Relaxed structures from a DFT study of the etch step *WBr + *Br → WBr2(g) (the W is an adatom, and takes Br from the terrace) on W(110) with 3.5 Br per nm² on its terrace

They can include metastable forms and reference structures, such as a clean host or a free molecule. Learned potentials proposed many of the starting structures, and made any amorphous part.

A slab (Br5W65), relaxed in r2SCAN+rVV10 with the first 32 atoms held:
70
Lattice="10.9511 0 0 -3.6504 10.3248 0 0 0 22.5" pbc="T T F"
W 0.913 1.291 6
W 3.65 1.291 6
W 6.388 1.291 6
W 9.126 1.291 6
W 0 3.872 6
W 2.738 3.872 6
W 5.475 3.872 6
W 8.213 3.872 6
W -0.913 6.453 6
W 1.825 6.453 6
W 4.563 6.453 6
W 7.301 6.453 6
W -1.825 9.034 6
W 0.913 9.034 6
W 3.65 9.034 6
W 6.388 9.034 6
W 0 0 8.235
W 2.738 0 8.235
W 5.476 0 8.235
W 8.213 0 8.235
W -0.913 2.581 8.235
W 1.825 2.581 8.235
W 4.563 2.581 8.235
W 7.301 2.581 8.235
W -1.825 5.162 8.235
W 0.913 5.162 8.235
W 3.65 5.162 8.235
W 6.388 5.162 8.235
W -2.738 7.744 8.235
W 0 7.744 8.235
W 2.738 7.744 8.235
W 5.475 7.744 8.235
W 3.635 1.263 10.441
W 7.317 6.475 10.449
W 0.913 1.29 10.478
W 6.393 1.293 10.464
W 9.12 1.306 10.479
W -0.004 3.87 10.485
W 2.744 3.871 10.465
W 5.468 3.879 10.458
W 8.206 3.877 10.464
W -0.902 6.443 10.482
W 1.824 6.444 10.489
W 4.569 6.455 10.49
W -1.822 9.027 10.484
W 0.917 9.03 10.48
W 3.651 9.038 10.487
W 6.382 9.036 10.471
W 5.475 0.005 12.649
W 1.808 2.575 12.64
W 4.54 2.56 12.616
W 0.956 5.135 12.63
W 6.409 5.182 12.641
W 2.776 7.735 12.636
W 8.173 7.782 12.606
W -0.926 10.321 12.634
W 8.164 0.028 12.658
W 7.288 2.583 12.72
W 9.976 2.595 12.654
W 9.125 5.152 12.665
W 5.518 7.748 12.675
W 0.03 7.752 12.724
W -3.62 10.316 12.652
W 3.653 5.134 12.8
W 5.394 3.915 14.479
Br 0.335 1.702 14.773
Br -0.379 5.935 14.769
Br 4.215 8.689 14.772
Br 0.35 9.573 14.808
Br 3.44 5.172 15.586

A slab (Br5W65), relaxed in r2SCAN+rVV10 with the first 32 atoms held:
70
Lattice="10.9511 0 0 -3.6504 10.3248 0 0 0 22.5" pbc="T T F"
W 0.913 1.291 6
W 3.65 1.291 6
W 6.388 1.291 6
W 9.126 1.291 6
W 0 3.872 6
W 2.738 3.872 6
W 5.475 3.872 6
W 8.213 3.872 6
W -0.913 6.453 6
W 1.825 6.453 6
W 4.563 6.453 6
W 7.301 6.453 6
W -1.825 9.034 6
W 0.913 9.034 6
W 3.65 9.034 6
W 6.388 9.034 6
W 0 0 8.235
W 2.738 0 8.235
W 5.476 0 8.235
W 8.213 0 8.235
W -0.913 2.581 8.235
W 1.825 2.581 8.235
W 4.563 2.581 8.235
W 7.301 2.581 8.235
W -1.825 5.162 8.235
W 0.913 5.162 8.235
W 3.65 5.162 8.235
W 6.388 5.162 8.235
W -2.738 7.744 8.235
W 0 7.744 8.235
W 2.738 7.744 8.235
W 5.475 7.744 8.235
W 7.314 6.481 10.447
W 0.914 1.293 10.466
W 3.628 1.27 10.452
W 6.393 1.29 10.47
W 9.109 1.293 10.485
W 0 3.866 10.485
W 2.73 3.865 10.479
W 5.481 3.864 10.459
W 8.212 3.863 10.466
W -0.898 6.447 10.489
W 4.57 6.448 10.459
W 1.828 6.463 10.479
W -1.812 9.032 10.497
W 0.92 9.032 10.486
W 3.664 9.031 10.479
W 6.391 9.04 10.482
W 2.671 0.044 12.645
W 8.155 0.016 12.649
W -0.91 2.626 12.633
W 4.556 2.58 12.624
W -1.818 5.168 12.616
W 6.401 5.181 12.622
W 2.765 7.679 12.624
W 8.193 7.744 12.628
W -3.614 10.294 12.649
W 1.875 10.278 12.626
W 1.857 2.56 12.675
W 0.99 5.168 12.68
W 3.691 5.168 12.723
W 5.454 7.724 12.684
W 7.299 2.594 12.788
W 0.033 7.701 12.771
W 5.56 3.821 14.486
Br 0.413 9.58 14.738
Br 0.544 3.484 14.773
Br -1.606 6.736 14.785
Br 5.841 9.451 14.753
Br 7.496 2.524 15.569

A slab (Br5W65), relaxed in r2SCAN+rVV10 with the first 32 atoms held:
70
Lattice="10.9511 0 0 -3.6504 10.3248 0 0 0 22.5" pbc="T T F"
W 0.913 1.291 6
W 3.65 1.291 6
W 6.388 1.291 6
W 9.126 1.291 6
W 0 3.872 6
W 2.738 3.872 6
W 5.475 3.872 6
W 8.213 3.872 6
W -0.913 6.453 6
W 1.825 6.453 6
W 4.563 6.453 6
W 7.301 6.453 6
W -1.825 9.034 6
W 0.913 9.034 6
W 3.65 9.034 6
W 6.388 9.034 6
W 0 0 8.235
W 2.738 0 8.235
W 5.476 0 8.235
W 8.213 0 8.235
W -0.913 2.581 8.235
W 1.825 2.581 8.235
W 4.563 2.581 8.235
W 7.301 2.581 8.235
W -1.825 5.162 8.235
W 0.913 5.162 8.235
W 3.65 5.162 8.235
W 6.388 5.162 8.235
W -2.738 7.744 8.235
W 0 7.744 8.235
W 2.738 7.744 8.235
W 5.475 7.744 8.235
W -0.008 3.858 10.428
W 3.667 9.046 10.432
W 0.913 1.287 10.489
W 3.643 1.288 10.466
W 6.382 1.294 10.478
W 9.127 1.287 10.483
W 2.736 3.877 10.478
W 5.461 3.874 10.491
W 8.198 3.878 10.492
W -0.916 6.447 10.475
W 4.572 6.446 10.495
W 1.827 6.455 10.457
W 7.308 6.453 10.478
W -1.816 9.041 10.482
W 0.918 9.046 10.474
W 6.389 9.026 10.468
W 5.443 0.041 12.625
W 1.79 2.554 12.643
W 10.01 2.609 12.629
W -1.814 5.133 12.648
W 0.884 5.107 12.628
W 2.78 7.795 12.638
W 5.475 7.788 12.627
W 4.587 10.316 12.641
W 4.582 2.578 12.65
W 7.282 2.571 12.653
W 6.369 5.17 12.739
W -2.736 7.742 12.656
W 0.056 7.736 12.732
W -3.621 10.271 12.676
W -0.862 10.293 12.673
W 3.567 5.239 12.765
W 1.665 6.545 14.51
Br 1.479 0.884 14.773
Br 8.583 1.672 14.763
Br 4.86 4.152 14.792
Br 7.955 6.14 14.776
Br 1.341 6.599 16.929

A slab (Br3W64), relaxed in r2SCAN+rVV10 with the first 32 atoms held:
67
Lattice="10.9511 0 0 -3.6504 10.3248 0 0 0 22.5" pbc="T T F"
W 0.913 1.291 6
W 3.65 1.291 6
W 6.388 1.291 6
W 9.126 1.291 6
W 0 3.872 6
W 2.738 3.872 6
W 5.475 3.872 6
W 8.213 3.872 6
W -0.913 6.453 6
W 1.825 6.453 6
W 4.563 6.453 6
W 7.301 6.453 6
W -1.825 9.034 6
W 0.913 9.034 6
W 3.65 9.034 6
W 6.388 9.034 6
W 0 0 8.235
W 2.738 0 8.235
W 5.476 0 8.235
W 8.213 0 8.235
W -0.913 2.581 8.235
W 1.825 2.581 8.235
W 4.563 2.581 8.235
W 7.301 2.581 8.235
W -1.825 5.162 8.235
W 0.913 5.162 8.235
W 3.65 5.162 8.235
W 6.388 5.162 8.235
W -2.738 7.744 8.235
W 0 7.744 8.235
W 2.738 7.744 8.235
W 5.475 7.744 8.235
W 0.91 1.298 10.492
W 3.643 1.295 10.482
W 6.393 1.284 10.48
W 9.129 1.289 10.487
W 0.01 3.88 10.466
W 2.739 3.883 10.465
W 5.47 3.863 10.466
W 8.213 3.872 10.493
W 4.566 6.445 10.482
W 7.301 6.448 10.483
W -0.916 6.46 10.479
W 1.825 6.453 10.47
W 0.909 9.036 10.481
W 3.65 9.022 10.467
W 6.376 9.027 10.468
W -1.828 9.051 10.475
W 5.46 0.008 12.628
W 4.572 2.582 12.622
W 0.906 5.155 12.629
W 3.652 5.165 12.632
W 0.008 7.741 12.631
W 2.737 7.747 12.634
W 5.441 7.791 12.631
W 1.8 2.601 12.667
W 7.243 2.603 12.659
W 10.009 2.617 12.671
W -1.776 5.148 12.658
W 6.362 5.163 12.675
W 8.202 7.748 12.653
W -3.634 10.28 12.66
W -0.861 10.294 12.671
W 4.585 10.316 12.678
Br 1.471 0.909 14.754
Br 8.544 1.701 14.763
Br 7.843 6.063 14.751

A slab (Br3W64), relaxed in r2SCAN+rVV10 with the first 32 atoms held:
67
Lattice="10.9511 0 0 -3.6504 10.3248 0 0 0 22.5" pbc="T T F"
W 0.913 1.291 6
W 3.65 1.291 6
W 6.388 1.291 6
W 9.126 1.291 6
W 0 3.872 6
W 2.738 3.872 6
W 5.475 3.872 6
W 8.213 3.872 6
W -0.913 6.453 6
W 1.825 6.453 6
W 4.563 6.453 6
W 7.301 6.453 6
W -1.825 9.034 6
W 0.913 9.034 6
W 3.65 9.034 6
W 6.388 9.034 6
W 0 0 8.235
W 2.738 0 8.235
W 5.476 0 8.235
W 8.213 0 8.235
W -0.913 2.581 8.235
W 1.825 2.581 8.235
W 4.563 2.581 8.235
W 7.301 2.581 8.235
W -1.825 5.162 8.235
W 0.913 5.162 8.235
W 3.65 5.162 8.235
W 6.388 5.162 8.235
W -2.738 7.744 8.235
W 0 7.744 8.235
W 2.738 7.744 8.235
W 5.475 7.744 8.235
W 0.916 1.29 10.485
W 3.646 1.29 10.481
W 6.374 1.29 10.469
W 9.124 1.299 10.481
W -0.002 3.86 10.476
W 2.738 3.865 10.48
W 5.488 3.875 10.468
W 8.216 3.871 10.49
W -0.905 6.459 10.477
W 1.823 6.453 10.484
W 4.56 6.456 10.48
W 7.307 6.453 10.473
W -1.823 9.021 10.465
W 0.913 9.029 10.491
W 3.661 9.04 10.467
W 6.391 9.036 10.47
W 0.953 5.142 12.649
W 3.691 5.146 12.625
W 6.35 5.189 12.637
W 9.096 5.181 12.645
W 5.475 7.736 12.639
W 8.212 7.728 12.632
W 1.873 10.313 12.62
W 4.57 10.307 12.627
W 7.279 10.315 12.625
W -0.864 2.536 12.669
W 1.776 2.634 12.674
W 4.599 2.585 12.672
W 7.266 2.568 12.671
W 2.763 7.749 12.678
W -0.048 7.79 12.672
W -0.897 10.295 12.663
Br 3.107 1.673 14.734
Br 8.756 3.478 14.739
Br 1.268 6.843 14.744

A slab (Br3W64), relaxed in r2SCAN+rVV10 with the first 32 atoms held:
67
Lattice="10.9511 0 0 -3.6504 10.3248 0 0 0 22.5" pbc="T T F"
W 0.913 1.291 6
W 3.65 1.291 6
W 6.388 1.291 6
W 9.126 1.291 6
W 0 3.872 6
W 2.738 3.872 6
W 5.475 3.872 6
W 8.213 3.872 6
W -0.913 6.453 6
W 1.825 6.453 6
W 4.563 6.453 6
W 7.301 6.453 6
W -1.825 9.034 6
W 0.913 9.034 6
W 3.65 9.034 6
W 6.388 9.034 6
W 0 0 8.235
W 2.738 0 8.235
W 5.476 0 8.235
W 8.213 0 8.235
W -0.913 2.581 8.235
W 1.825 2.581 8.235
W 4.563 2.581 8.235
W 7.301 2.581 8.235
W -1.825 5.162 8.235
W 0.913 5.162 8.235
W 3.65 5.162 8.235
W 6.388 5.162 8.235
W -2.738 7.744 8.235
W 0 7.744 8.235
W 2.738 7.744 8.235
W 5.475 7.744 8.235
W 0.913 1.294 10.493
W 3.649 1.29 10.482
W 6.391 1.288 10.48
W 9.128 1.289 10.478
W 0.003 3.881 10.465
W 2.742 3.87 10.487
W 5.486 3.865 10.458
W 8.217 3.87 10.48
W 4.566 6.449 10.487
W -0.917 6.459 10.476
W 1.822 6.455 10.463
W 7.301 6.455 10.482
W -1.82 9.031 10.455
W 0.905 9.037 10.476
W 3.642 9.028 10.465
W 6.385 9.032 10.493
W 7.255 2.613 12.632
W -1.79 5.122 12.632
W 0.916 5.165 12.633
W 3.63 5.177 12.619
W -0.007 7.749 12.632
W 2.736 7.74 12.634
W -3.604 10.292 12.63
W 1.875 10.306 12.632
W 8.199 0 12.676
W -0.917 2.595 12.676
W 1.797 2.625 12.658
W 4.586 2.576 12.665
W 6.401 5.142 12.665
W -2.717 7.732 12.663
W 5.425 7.756 12.658
W -0.895 10.309 12.662
Br 9.703 0.882 14.743
Br 3.078 1.688 14.761
Br 6.735 6.861 14.761

A slab (Br5W65), relaxed in r2SCAN+rVV10 with the first 32 atoms held:
70
Lattice="10.9511 0 0 -3.6504 10.3248 0 0 0 22.5" pbc="T T F"
W 0.913 1.291 6
W 3.65 1.291 6
W 6.388 1.291 6
W 9.126 1.291 6
W 0 3.872 6
W 2.738 3.872 6
W 5.475 3.872 6
W 8.213 3.872 6
W -0.913 6.453 6
W 1.825 6.453 6
W 4.563 6.453 6
W 7.301 6.453 6
W -1.825 9.034 6
W 0.913 9.034 6
W 3.65 9.034 6
W 6.388 9.034 6
W 0 0 8.235
W 2.738 0 8.235
W 5.476 0 8.235
W 8.213 0 8.235
W -0.913 2.581 8.235
W 1.825 2.581 8.235
W 4.563 2.581 8.235
W 7.301 2.581 8.235
W -1.825 5.162 8.235
W 0.913 5.162 8.235
W 3.65 5.162 8.235
W 6.388 5.162 8.235
W -2.738 7.744 8.235
W 0 7.744 8.235
W 2.738 7.744 8.235
W 5.475 7.744 8.235
W 0.905 1.279 10.431
W 4.572 6.464 10.432
W 3.646 1.293 10.483
W 6.375 1.3 10.454
W 9.123 1.291 10.486
W 0.002 3.866 10.493
W 2.737 3.872 10.47
W 5.471 3.875 10.483
W 8.213 3.869 10.478
W -0.913 6.453 10.469
W 1.831 6.453 10.493
W 7.305 6.451 10.483
W -1.822 9.031 10.483
W 0.915 9.036 10.477
W 3.649 9.037 10.486
W 6.388 9.035 10.478
W 0.016 0.006 12.644
W 2.692 0.008 12.627
W 5.464 0.007 12.644
W 8.178 0.026 12.636
W -0.887 2.554 12.648
W 7.29 2.59 12.644
W 6.366 5.204 12.628
W -2.681 7.704 12.649
W 2.772 7.728 12.648
W 5.474 7.726 12.643
W 1.82 2.569 12.678
W 4.593 2.56 12.728
W 0.906 5.166 12.712
W 3.66 5.171 12.678
W 9.107 5.166 12.664
W -0.01 7.76 12.664
W 2.754 3.86 14.623
Br 5.853 9.413 14.734
Br 8.736 3.441 14.76
Br 1.491 8.683 14.76
Br 4.653 2.517 15.492
Br 0.861 5.2 15.494

A slab (Br5W65), relaxed in r2SCAN+rVV10 with the first 32 atoms held:
70
Lattice="10.9511 0 0 -3.6504 10.3248 0 0 0 22.5" pbc="T T F"
W 0.913 1.291 6
W 3.65 1.291 6
W 6.388 1.291 6
W 9.126 1.291 6
W 0 3.872 6
W 2.738 3.872 6
W 5.475 3.872 6
W 8.213 3.872 6
W -0.913 6.453 6
W 1.825 6.453 6
W 4.563 6.453 6
W 7.301 6.453 6
W -1.825 9.034 6
W 0.913 9.034 6
W 3.65 9.034 6
W 6.388 9.034 6
W 0 0 8.235
W 2.738 0 8.235
W 5.476 0 8.235
W 8.213 0 8.235
W -0.913 2.581 8.235
W 1.825 2.581 8.235
W 4.563 2.581 8.235
W 7.301 2.581 8.235
W -1.825 5.162 8.235
W 0.913 5.162 8.235
W 3.65 5.162 8.235
W 6.388 5.162 8.235
W -2.738 7.744 8.235
W 0 7.744 8.235
W 2.738 7.744 8.235
W 5.475 7.744 8.235
W 0.902 1.272 10.449
W 4.579 6.469 10.446
W 3.645 1.292 10.491
W 6.393 1.295 10.48
W 9.123 1.295 10.48
W 0.014 3.869 10.473
W 2.738 3.87 10.469
W 5.465 3.874 10.472
W 8.215 3.872 10.483
W -0.91 6.439 10.474
W 1.831 6.446 10.479
W 7.303 6.45 10.479
W -1.819 9.039 10.475
W 0.911 9.035 10.487
W 3.644 9.029 10.468
W 6.387 9.037 10.478
W 7.263 2.611 12.638
W 10.036 2.565 12.646
W -1.784 5.139 12.637
W 6.398 5.17 12.647
W 0.033 7.73 12.638
W 2.779 7.733 12.631
W 5.445 7.781 12.619
W -3.613 10.279 12.62
W 1.83 10.312 12.649
W 2.689 0.012 12.668
W 1.815 2.57 12.678
W 4.59 2.584 12.717
W 0.9 5.191 12.728
W 3.668 5.18 12.67
W 8.192 7.752 12.66
W 4.554 10.308 12.678
W 2.738 3.88 14.62
Br 8.576 1.7 14.759
Br 7.862 6.046 14.763
Br 0.366 9.382 14.751
Br 4.683 2.608 15.489
Br 0.844 5.228 15.489

A slab (Br5W65), relaxed in r2SCAN+rVV10 with the first 32 atoms held:
70
Lattice="10.9511 0 0 -3.6504 10.3248 0 0 0 22.5" pbc="T T F"
W 0.913 1.291 6
W 3.65 1.291 6
W 6.388 1.291 6
W 9.126 1.291 6
W 0 3.872 6
W 2.738 3.872 6
W 5.475 3.872 6
W 8.213 3.872 6
W -0.913 6.453 6
W 1.825 6.453 6
W 4.563 6.453 6
W 7.301 6.453 6
W -1.825 9.034 6
W 0.913 9.034 6
W 3.65 9.034 6
W 6.388 9.034 6
W 0 0 8.235
W 2.738 0 8.235
W 5.476 0 8.235
W 8.213 0 8.235
W -0.913 2.581 8.235
W 1.825 2.581 8.235
W 4.563 2.581 8.235
W 7.301 2.581 8.235
W -1.825 5.162 8.235
W 0.913 5.162 8.235
W 3.65 5.162 8.235
W 6.388 5.162 8.235
W -2.738 7.744 8.235
W 0 7.744 8.235
W 2.738 7.744 8.235
W 5.475 7.744 8.235
W 0.895 1.27 10.451
W 3.652 1.299 10.473
W 6.37 1.302 10.456
W 9.123 1.29 10.482
W -0.001 3.864 10.489
W 2.737 3.874 10.469
W 5.471 3.878 10.484
W 8.214 3.868 10.483
W 7.31 6.437 10.471
W -0.915 6.452 10.469
W 1.833 6.455 10.491
W 4.573 6.474 10.45
W -1.82 9.026 10.486
W 0.914 9.037 10.484
W 3.646 9.043 10.475
W 6.397 9.029 10.476
W 2.717 0.002 12.631
W 5.446 0.004 12.644
W 7.278 2.587 12.636
W 6.367 5.202 12.632
W 0.038 7.729 12.65
W 5.47 7.754 12.607
W 4.574 10.308 12.616
W 10.897 0.031 12.658
W -0.885 2.539 12.667
W 1.819 2.584 12.668
W 4.586 2.564 12.721
W 0.902 5.168 12.711
W 3.659 5.167 12.678
W 9.108 5.185 12.655
W -2.706 7.714 12.681
W 2.788 7.74 12.671
W 2.75 3.864 14.627
Br 8.718 3.476 14.745
Br 1.515 8.677 14.78
Br -2.397 9.448 14.758
Br 4.642 2.514 15.489
Br 0.855 5.188 15.509
